Relaxed structures: PtGe on AlP(110)

The contact is strained to fit the semiconductor's face, in one or more orientations, and the learned potential PET-MAD chose the terminations. DFT then relaxed each cell, with the semiconductor's middle held.

A periodic cell with two interfaces (Al26Ge20P26Pt20), relaxed in r2SCAN:
92
Lattice="3.8692 5.4719 0 -3.8692 5.4719 0 -0.0206 -2.7077 41.1408" pbc="T T T"
Al -1.935 2.736 0
Al 1.935 2.736 0
P 0 4.104 0
P 0 9.576 0
Al 0 0 1.935
Al 0 5.472 1.935
P -1.935 6.84 1.935
P 1.935 6.84 1.935
Al -1.935 2.736 3.869
Al 1.935 2.736 3.869
P 0 4.104 3.869
P 0 9.576 3.869
Al -0.003 0.008 5.797
Al -0.003 5.48 5.797
P -1.938 6.852 5.823
P 1.932 6.852 5.823
P -0.005 4.111 7.726
P -0.005 9.583 7.726
Al -1.94 2.743 7.778
Al 1.93 2.743 7.778
Al -0.007 0.037 9.626
Al -0.007 5.508 9.625
P -1.941 6.867 9.739
P 1.928 6.868 9.739
P -0.008 4.05 11.485
P -0.008 9.522 11.485
Al -1.943 2.663 11.809
Al 1.926 2.663 11.809
Ge -0.009 -0.064 13.364
Ge -0.009 5.408 13.364
Pt -1.944 6.939 14.001
Pt 1.925 6.939 14.001
Pt -1.944 4.242 14.796
Pt 1.925 4.242 14.796
Ge -0.009 2.637 15.229
Ge -0.009 8.109 15.229
Ge -1.946 5.982 16.502
Ge 1.923 5.982 16.502
Pt -0.01 4.225 17.238
Pt -0.01 9.697 17.238
Pt -0.012 1.48 17.856
Pt -0.012 6.952 17.856
Ge -1.945 3.186 18.431
Ge 1.924 3.186 18.431
Ge -0.011 -0.231 19.62
Ge -0.011 5.241 19.62
Pt -1.947 1.498 20.246
Pt 1.923 1.498 20.246
Pt -1.945 4.235 20.913
Pt 1.924 4.235 20.913
Ge -0.012 2.507 21.538
Ge -0.012 7.979 21.538
Ge -1.946 5.928 22.729
Ge 1.923 5.928 22.729
Pt -0.011 -1.249 23.299
Pt -0.011 4.223 23.299
Pt -0.012 1.497 23.921
Pt -0.012 6.969 23.921
Ge -1.946 3.26 24.654
Ge 1.923 3.26 24.654
Ge -0.013 -0.082 25.93
Ge -0.013 5.39 25.93
Pt -1.947 1.524 26.362
Pt 1.923 1.524 26.362
Pt -1.948 4.222 27.154
Pt 1.921 4.222 27.154
Ge -0.013 2.694 27.791
Ge -0.013 8.166 27.791
Al -1.95 5.424 29.343
Al 1.919 5.423 29.343
P -0.015 1.337 29.669
P -0.015 6.809 29.669
P -1.952 4.157 31.41
P 1.917 4.157 31.411
Al -0.018 2.799 31.524
Al -0.017 8.271 31.524
P -0.019 1.402 33.421
Al -1.954 5.506 33.368
Al 1.915 5.506 33.369
P -0.02 6.873 33.421
Al -0.02 2.772 35.347
P -1.955 4.143 35.321
P 1.915 4.143 35.321
Al -0.02 8.244 35.347
P -0.021 1.396 37.272
Al -1.955 5.5 37.272
Al 1.914 5.5 37.272
P -0.021 6.868 37.272
Al -0.021 2.764 39.206
P -1.955 4.132 39.206
P 1.914 4.132 39.206
Al -0.021 8.236 39.206

A periodic cell with two interfaces (Al45Ge24P45Pt30), relaxed in r2SCAN:
144
Lattice="3.8692 5.4719 0 -7.7385 5.4719 0 1.254 -0.9637 43.6125" pbc="T T T"
Al -1.935 2.736 0
Al 1.935 2.736 0
P -3.869 4.104 0
P 0 4.104 0
Al -1.935 8.208 0
P -3.869 9.576 0
Al 0 0 1.935
P -1.935 1.368 1.935
Al -3.869 5.472 1.935
Al 0 5.472 1.935
P -5.804 6.84 1.935
P -1.935 6.84 1.935
Al -1.935 2.736 3.869
Al 1.935 2.736 3.869
P -3.869 4.104 3.869
P 0 4.104 3.869
Al -1.935 8.208 3.869
P -3.869 9.576 3.869
P -1.933 1.38 5.835
Al -3.873 5.467 5.8
Al 0.001 5.48 5.797
Al 3.857 5.464 5.827
P -5.81 6.833 5.801
P -1.943 6.839 5.794
Al 1.924 2.729 7.733
P -3.877 4.085 7.72
P 0.005 4.12 7.73
Al -1.96 8.214 7.72
Al -1.926 2.743 7.795
P -3.892 9.587 7.793
Al -3.885 5.448 9.645
Al 0.008 5.526 9.629
P -5.825 6.803 9.645
P -1.964 6.828 9.626
P -1.927 1.411 9.793
Al 3.833 5.469 9.768
P -3.913 4.046 11.543
P 0.048 4.132 11.515
Al -2.015 8.205 11.541
Al 1.928 2.69 11.563
Al -1.905 2.837 11.736
P -3.934 9.572 11.724
Al -0.154 5.438 13.432
P -5.847 6.681 13.408
P -2.046 6.822 13.414
Al -3.888 5.302 13.536
Al 3.668 4.381 14.136
P -1.75 2.436 14.171
Pt 1.59 5.806 15.109
Pt 0.348 1.101 15.212
Pt -2.171 8.357 15.229
Pt -4.762 7.649 15.277
Pt -3.456 3.666 15.368
Pt -0.754 4.216 15.479
Ge -5.59 5.094 16.293
Ge -0.501 6.766 16.328
Ge 1.39 3.592 16.354
Ge -0.777 0.722 17.44
Ge -3.469 8.052 17.413
Ge -2.264 4.384 17.504
Pt -4.214 5.753 18.369
Pt 1.005 7.427 18.37
Pt -0.315 3.061 18.502
Pt 2.31 3.891 18.63
Pt -6.719 4.738 18.664
Pt -1.651 6.704 18.66
Ge 1.615 1.622 19.609
Ge -4.647 3.467 19.585
Ge 0.334 5.294 19.586
Ge -1.594 2.541 20.664
Ge -3.063 6.145 20.716
Ge 3.538 4.304 20.817
Pt 0.306 1.144 21.761
Pt -3.52 3.882 21.833
Pt -0.999 4.903 21.763
Pt 1.598 5.723 21.787
Pt -2.217 8.399 21.777
Pt -4.84 7.54 21.922
Ge 0.903 3.448 22.787
Ge -5.629 5.197 22.898
Ge -0.289 7.085 22.955
Ge -0.989 0.682 24.023
Ge -2.252 4.362 23.999
Ge -3.34 8.005 24.037
Pt -0.298 2.996 24.969
Pt 2.3 3.811 24.955
Pt -4.241 5.765 24.959
Pt -2.902 2.104 25.114
Pt -1.577 6.464 25.246
Pt -6.792 4.8 25.278
Ge -4.851 3.438 26.118
Ge 1.664 1.647 26.193
Ge 0.509 5.248 26.173
Ge -1.194 2.63 27.251
Ge 3.422 4.129 27.319
Ge -3.092 5.806 27.286
Pt -3.348 3.241 28.129
Pt -2.188 8.177 28.243
Pt 0.382 1.195 28.318
Pt 1.621 5.596 28.407
Pt -4.77 7.402 28.392
Pt -1.006 4.845 28.506
P -0.485 6.95 29.444
Al 1.047 3.398 29.469
Al -2.626 9.813 30.079
Al -2.76 4.47 30.172
P 3.163 5.729 30.206
P -4.65 5.857 30.197
P 1.201 3.138 31.886
Al -0.641 7.35 31.878
Al -0.677 1.731 32.053
P -2.555 3.173 32.096
Al -4.62 7.242 32.071
P -2.649 8.555 32.07
Al 1.228 4.507 33.843
P -0.661 5.921 33.819
Al -2.597 4.566 33.983
P 3.177 5.842 33.969
P -4.57 5.866 33.986
Al -2.622 9.958 33.968
P 1.239 3.153 35.819
Al -0.664 7.253 35.817
Al -0.683 1.766 35.88
P -2.601 3.158 35.882
Al -4.567 7.252 35.892
P -2.615 8.594 35.892
Al -2.61 4.518 37.816
Al 1.246 4.501 37.786
P -4.554 5.877 37.818
P -0.674 5.89 37.777
P 3.187 5.87 37.812
Al -2.614 9.977 37.813
Al -0.681 1.772 39.743
P -2.615 3.14 39.743
P 1.254 3.14 39.743
Al -4.55 7.244 39.743
Al -0.681 7.244 39.743
P -2.615 8.612 39.743
Al -2.615 4.508 41.678
Al 1.254 4.508 41.678
P -4.55 5.876 41.678
P -0.681 5.876 41.678
P 3.189 5.876 41.678
Al -2.615 9.98 41.678
